Relaxed structures: R32 Ga7Te10(01-12) on F-43m CdSe(110)

1 cell of Ga7Te10(01-12) on 6 of CdSe(110), with [01-1-1] along [1-1-1]; the film is strained by +4.1% and +3.5% in the plane and −1.7% along its normal. The learned potential PET-MAD placed the film on the substrate, for up to three pairs of terminations. DFT then relaxed up to 6 Å on each side of the interface, with the rest of the substrate held and the rest of the film rigid, and the same atoms of each slab alone.

The strained slab of R32 Ga7Te10(01-12) alone (56 Ga and 80 Te atoms), relaxed in r2SCAN+rVV10:
136
Lattice="8.6421 6.1109 0 -8.6421 12.2218 0 0 0 43.2" pbc="T T F"
Te -4.354 9.891 7.121
Te 5.921 8.827 8.434
Ga -2.471 9.33 8.453
Te 2.972 12.064 8.647
Te 0.183 17.852 8.794
Te 4.39 4.704 8.993
Ga 6.37 6.326 9.035
Te -1.55 6.982 9.283
Ga 3.807 9.911 9.719
Te -4.622 12.88 9.965
Te -1.06 10.862 10.11
Ga -3.166 15.006 10.215
Ga -4.023 6.984 10.345
Te 0.885 3.693 10.569
Te 2.284 8.007 10.773
Ga -1.569 2.968 10.891
Ga -0.343 8.482 11.127
Ga -0.276 17.465 11.284
Ga -3.345 11.004 11.47
Te -0.906 14.852 11.471
Ga 2.406 1.951 11.731
Te -4.9 8.949 11.783
Te 5.22 10.79 11.996
Te 6.331 6.806 12.16
Ga 2.972 9.475 12.905
Te 1.471 11.678 12.891
Te -7.075 12.031 13.064
Te 3.968 3.504 13.314
Te -0.98 7.976 13.576
Ga -2.29 14.519 13.784
Te -2.811 11.861 13.947
Ga -0.518 1.102 14.163
Ga -0.555 10.448 14.16
Te -0.089 3.562 14.77
Te 3.385 7.804 14.779
Ga 2.367 3.126 15.388
Ga 2.165 12.396 15.382
Te 1.599 14.998 15.598
Ga -1.081 15.405 15.768
Te -4.009 5.865 15.969
Te 7.23 5.827 16.241
Te -5.765 12.982 16.536
Te 0.364 10.839 16.641
Ga 1.834 8.608 16.693
Te -0.138 6.816 17.182
Te 3.333 4.706 17.303
Te -3.449 9.822 17.706
Ga 0.551 0.652 17.842
Ga -5.945 9.099 18.05
Te -1.879 14.134 17.971
Ga -4.502 14.557 18.293
Ga 4.042 11.438 18.404
Ga 1.022 4.849 18.643
Te 3.574 8.82 18.724
Ga -1.798 8.143 18.858
Te -0.513 2.754 18.99
Te 2.073 12.988 19.403
Te -7.4 10.86 19.517
Te 5.922 5.601 20.047
Ga -1.092 15.697 20.003
Te -2.693 5.99 20.162
Te -0.263 9.679 20.46
Te -5.212 14.151 20.722
Ga 2.121 8.472 20.93
Te 1.599 5.813 21.093
Ga 3.855 4.401 21.305
Ga -4.75 7.276 21.309
Te -4.32 9.736 21.916
Te -0.846 13.978 21.924
Ga 6.576 6.349 22.528
Ga -1.864 9.3 22.534
Te 6.01 8.95 22.744
Ga 3.33 9.358 22.914
Te -8.24 12.04 23.114
Te 2.998 12.002 23.387
Te -1.355 6.934 23.682
Te 4.775 4.792 23.786
Ga -2.398 14.782 23.838
Te -4.369 12.99 24.328
Te -0.898 10.881 24.449
Te 0.962 3.774 24.851
Ga -3.68 6.827 24.988
Te 2.532 8.086 25.117
Ga -1.534 3.051 25.195
Ga -0.092 8.509 25.439
Ga -0.189 17.612 25.549
Ga -3.209 11.023 25.789
Te -0.657 14.994 25.87
Ga 2.613 2.095 26.004
Te -4.745 8.928 26.136
Te 6.484 6.941 26.549
Te -2.989 4.812 26.663
Ga 3.319 9.649 27.149
Te 1.691 11.775 27.193
Te -6.924 12.164 27.307
Te 4.147 3.631 27.606
Te -0.801 8.103 27.868
Ga -2.111 14.646 28.076
Te -2.632 11.987 28.239
Ga -0.339 1.229 28.455
Ga -0.376 10.575 28.451
Te 0.09 3.688 29.062
Te 3.564 7.93 29.07
Ga 2.546 3.252 29.68
Ga 2.345 12.523 29.674
Te 1.779 15.125 29.89
Ga -0.902 15.532 30.06
Te -3.829 5.992 30.26
Te 7.409 5.954 30.533
Te -5.586 13.108 30.828
Ga 2.008 8.796 30.937
Te 0.515 10.989 30.927
Te 0.045 6.992 31.466
Te 3.517 4.856 31.56
Ga 0.745 0.726 32.151
Te -1.651 14.335 32.286
Ga -5.982 9.079 32.427
Ga -4.246 14.683 32.518
Te -3.457 9.872 32.58
Ga 1.143 4.912 32.809
Ga 4.17 11.736 32.761
Te 3.79 8.995 32.959
Te -0.334 2.835 33.255
Ga -1.619 8.11 33.313
Te 2.113 13.033 33.786
Te -7.251 10.991 33.851
Ga -0.973 15.945 34.418
Te -2.531 5.984 34.498
Ga 1.789 8.365 34.459
Te 6.21 5.913 34.59
Te -0.266 9.745 34.891
Ga 4.081 4.678 35.017
Te -4.923 14.381 35.001
Te 1.736 5.869 35.306
Ga -4.301 8.423 35.295
Te -0.856 14.185 36.173
